Relaxed structures from a DFT study of these cases:
- the etch step (*Ge)2(*SiH)SiH + F2(g) → (*Ge)(*SiH)SiHF + *GeF (F2 breaking the Si-Ge back bond; Ge in place of two of the site's Si neighbours) on Si(100)-(2×1), with one H on each dimer atom
- the etch step F2(g) → F (on a further Si and a further Si) + F (on a further Si), with the surface's Si-Si parted (the first reaction of F2 near the Si-Ge back bond of (*Ge)2(*SiH)SiH; Ge in place of two of the site's Si neighbours) on Si(100)-(2×1), with one H on each dimer atom

They can include metastable forms and reference structures, such as a clean host or a free molecule. Learned potentials proposed many of the starting structures, and made any amorphous part.

A slab (F2Ge2H24Si54), relaxed in r2SCAN+rVV10 with the first 32 atoms held:
82
Lattice="10.8715 0 0 0 10.8715 0 0 0 22.5" pbc="T T F"
H 0.806 0.806 6.005
H 6.239 0.804 6
H 1.912 1.912 6.005
H 7.35 1.914 6
H 3.524 3.524 6.005
H 8.957 3.522 6
H 4.63 4.63 6.005
H 10.068 4.632 6
H 0.804 6.239 6
H 6.242 6.242 6.005
H 7.348 7.348 6.005
H 1.914 7.35 6
H 3.522 8.957 6
H 8.959 8.959 6.005
H 4.632 10.068 6
H 10.066 10.066 6.005
Si 0 0 6.928
Si 5.436 0 6.928
Si 2.718 2.718 6.928
Si 8.154 2.718 6.928
Si 0 5.436 6.928
Si 5.436 5.436 6.928
Si 2.718 8.154 6.928
Si 8.154 8.154 6.928
Si 4.077 1.359 8.287
Si 9.513 1.359 8.287
Si 1.359 4.077 8.287
Si 6.795 4.077 8.287
Si 4.077 6.795 8.287
Si 9.513 6.795 8.287
Si 1.359 9.513 8.287
Si 6.795 9.513 8.287
Si 8.13 0.026 9.643
Si 5.46 2.702 9.647
Si 10.858 2.735 9.636
Si 8.139 5.43 9.623
Si 2.702 5.457 9.645
Si 0.037 8.129 9.639
Si 5.408 8.174 9.655
Si 2.747 10.837 9.659
Si 1.38 1.371 10.932
Si 4.105 4.106 10.931
Si 6.777 6.793 10.946
Si 9.53 9.519 10.899
Si 9.457 4.062 11.006
Si 6.786 1.357 11.085
Si 1.375 6.793 11.086
Si 4.068 9.481 11.123
Si 2.772 2.736 12.243
Si 8.161 8.177 12.211
Si 0.026 10.862 12.227
Si 5.448 5.426 12.306
Si 10.753 5.47 12.355
Si 5.423 0.009 12.493
Si 8.171 2.71 12.469
Si 2.726 8.104 12.562
Ge 1.176 3.904 13.581
Si 9.591 1.254 13.703
Si 6.78 4.138 13.744
Si 9.441 6.895 13.695
Si 6.917 9.487 13.695
Si 1.294 9.585 13.737
Si 4.006 1.453 13.761
Ge 4.216 6.712 13.918
F 1.957 5.092 14.68
Si 7.707 5.959 14.948
Si 10.375 8.66 14.941
Si 8.681 10.367 14.935
Si 2.215 0.498 14.968
Si 0.458 2.131 14.991
Si 5.124 3.076 15.046
Si 6.088 7.735 14.962
Si 4.104 5.102 15.755
H 5.736 2.449 16.258
H 0.069 2.603 16.348
H 8.13 5.585 16.329
H 10.74 8.261 16.331
H 8.289 10.763 16.32
H 2.598 0.118 16.359
H 5.754 8.131 16.361
H 5.266 5.601 16.566
F 2.989 5.008 16.901
